Relaxed structures from a DFT study of these cases:
- Ti in place of one Pt atom 1.0 Å below the Si-terminated PtSi(011) surface; axes b < a < c
- Ti in place of one Pt atom 4.0 Å below the Si-terminated PtSi(011) surface; axes b < a < c

They can include metastable forms, forms that only their symmetry keeps from distorting, and reference structures, such as a clean host or a free molecule. Many lattices were held, and may come from another functional. Learned potentials proposed many of the starting structures, and made any amorphous part.

A slab (31 Pt, 32 Si and 1 Ti atoms), relaxed in rev-vdW-DF2 with the first 20 atoms held:
64
Lattice="8.9815 0 0 -1.863 8.7861 0 0 0 24.9" pbc="T T F"
Si 0.197 2.176 5.5
Si 5.962 3.749 5.5
Si 3.756 6.569 5.5
Si 0.54 8.143 5.5
Pt 2.426 1.629 6.359
Pt 6.959 1.682 6.359
Pt 5.985 6.022 6.359
Pt 1.537 6.075 6.359
Pt -0.69 4.241 6.709
Pt 3.758 4.189 6.709
Pt -1.664 8.582 6.709
Pt 2.869 8.634 6.709
Si 4.755 2.121 7.567
Si 1.539 3.695 7.567
Si -0.667 6.514 7.567
Si 5.098 8.088 7.567
Si 1.659 0.991 8.597
Si 7.425 2.565 8.597
Si 5.218 5.384 8.597
Si 2.002 6.958 8.597
Pt 3.86 0.466 9.513
Pt 8.39 0.518 9.502
Pt 2.982 4.912 9.531
Pt 7.414 4.868 9.515
Pt 5.2 3.038 9.812
Pt 0.726 3.072 9.779
Pt -0.238 7.433 9.785
Pt 4.288 7.472 9.81
Si 2.972 2.558 10.641
Si 0.755 5.354 10.624
Si 6.173 0.956 10.673
Si 6.527 6.96 10.661
Si -0.161 1.403 11.73
Si 6.592 4.245 11.725
Si 1.199 8.629 11.729
Si 3.437 5.833 11.755
Pt -0.158 3.709 12.523
Pt 4.413 3.756 12.638
Pt -1.02 8.136 12.584
Pt 3.412 8.13 12.63
Pt 2.134 1.912 12.806
Pt 1.213 6.278 12.808
Pt 6.655 1.848 12.889
Pt 5.717 6.349 12.859
Si 4.373 1.436 13.718
Si 2.097 4.163 13.696
Si -1.015 5.82 13.714
Si 5.739 8.586 13.933
Si 7.914 3.177 14.797
Si 4.731 4.745 14.929
Si 2.509 7.517 14.919
Si 1.053 0.223 14.954
Pt 1.126 2.585 15.594
Pt 5.668 2.572 15.559
Pt 0.279 6.883 15.592
Pt 4.764 7.128 15.693
Pt 3.338 0.832 15.777
Pt 2.497 5.149 15.806
Pt 6.968 5.214 15.805
Ti 7.941 0.918 16.246
Si 5.507 0.32 16.747
Si 7.083 7.482 16.714
Si 3.445 3.084 16.75
Si 0.233 4.625 16.776

A slab (31 Pt, 32 Si and 1 Ti atoms), relaxed in rev-vdW-DF2 with the first 20 atoms held:
64
Lattice="8.9815 0 0 -1.863 8.7861 0 0 0 24.9" pbc="T T F"
Si 0.197 2.176 5.5
Si 5.962 3.749 5.5
Si 3.756 6.569 5.5
Si 0.54 8.143 5.5
Pt 2.426 1.629 6.359
Pt 6.959 1.682 6.359
Pt 5.985 6.022 6.359
Pt 1.537 6.075 6.359
Pt -0.69 4.241 6.709
Pt 3.758 4.189 6.709
Pt -1.664 8.582 6.709
Pt 2.869 8.634 6.709
Si 4.755 2.121 7.567
Si 1.539 3.695 7.567
Si -0.667 6.514 7.567
Si 5.098 8.088 7.567
Si 1.659 0.991 8.597
Si 7.425 2.565 8.597
Si 5.218 5.384 8.597
Si 2.002 6.958 8.597
Pt 3.859 0.438 9.516
Pt 8.362 0.514 9.466
Pt 7.445 4.848 9.461
Pt 2.952 4.917 9.456
Pt 0.741 3.048 9.794
Pt 5.191 3.07 9.792
Pt -0.267 7.424 9.799
Pt 4.338 7.429 9.898
Si 6.153 0.97 10.627
Si 2.986 2.562 10.648
Si 0.743 5.338 10.613
Si 6.555 6.902 10.758
Si -0.202 1.463 11.691
Si 3.331 5.869 11.67
Si 1.126 8.644 11.726
Si 6.611 4.41 11.754
Pt -0.095 3.719 12.548
Pt 4.321 3.859 12.63
Pt -1.154 8.201 12.632
Pt 3.357 8.177 12.611
Pt 2.155 1.907 12.83
Pt 6.584 2.026 12.787
Pt 1.156 6.312 12.789
Ti 5.529 6.314 13.046
Si -1.061 5.846 13.621
Si 4.403 1.506 13.726
Si 2.063 4.193 13.73
Si 5.605 8.714 13.694
Si 1.16 0.348 14.918
Si 7.923 3.127 14.864
Si 2.532 7.547 14.896
Si 4.701 4.672 14.989
Pt 1.222 2.682 15.607
Pt 0.252 6.996 15.583
Pt 5.667 2.576 15.685
Pt 6.975 5.244 15.706
Pt 4.766 7.044 15.714
Pt 7.886 0.836 15.837
Pt 3.414 0.856 15.793
Pt 2.462 5.233 15.832
Si 0.197 4.723 16.731
Si 7.032 7.515 16.7
Si 5.63 0.31 16.796
Si 3.448 3.138 16.798
